Relaxed point defects in La2Pt6Si (P-3m1)

Each is one defect in a periodic cell, named by the atoms that it adds and removes. Nearby atoms may have rearranged, and its site needn't be the most stable one. Unless it was free, the lattice is the bulk crystal's, which may come from another functional.

One Pt vacancy (La12Pt35Si6), relaxed in r2SCAN:
53
Lattice="-8.5994 -4.9648 0 8.5994 -4.9648 0 0 0 11.8558" pbc="T T T"
Si 2.872 -4.966 0.009
Si 0.004 -0.004 0.009
La 5.74 -6.611 1.004
La 2.862 -1.666 1.004
La -0.014 -6.612 1.062
Pt -1.458 -9.074 1.809
Pt 2.877 -6.652 1.803
Pt -2.887 -6.63 1.795
Pt -7.133 -4.13 1.803
Pt -4.309 -4.132 1.79
Pt -1.434 -4.115 1.795
Pt 1.396 -4.13 1.809
Pt 4.321 -4.126 1.799
Pt 0.001 -1.679 1.799
Pt -4.338 -5.764 4.149
Pt -2.91 -3.291 4.149
Pt 0.056 -8.257 4.158
Pt 1.446 -5.85 4.158
Pt 4.393 -5.718 4.164
Pt 2.897 -3.287 4.161
Pt -1.438 -0.865 4.161
Pt 1.416 -0.946 4.164
La -2.765 -8.139 4.802
La -0.067 -3.465 4.802
La 2.852 -8.266 4.912
Si 2.894 -4.951 5.938
Si 0.002 -0.031 5.938
Si -3.041 -4.864 5.974
La 5.739 -6.595 6.948
La 2.848 -1.673 6.948
La 0.051 -6.649 6.991
Pt -2.839 -6.632 7.64
Pt -1.409 -4.156 7.64
Pt -1.454 -9.08 7.702
Pt 2.874 -6.627 7.728
Pt -7.156 -4.14 7.728
Pt 1.403 -4.13 7.702
Pt 4.35 -4.092 7.71
Pt -0.014 -1.722 7.71
Pt -4.378 -4.092 7.775
Pt 0.002 -8.247 10.079
Pt -7.137 -5.807 10.069
Pt -4.315 -5.816 10.05
Pt -1.408 -5.807 10.053
Pt 1.41 -5.808 10.079
Pt 4.327 -5.81 10.069
Pt -2.854 -3.285 10.05
Pt 2.871 -3.295 10.061
Pt -1.444 -0.839 10.061
La 0.007 -3.311 10.84
La 5.738 -3.316 10.84
La 2.865 -8.274 10.877
Si -2.875 -4.96 11.829
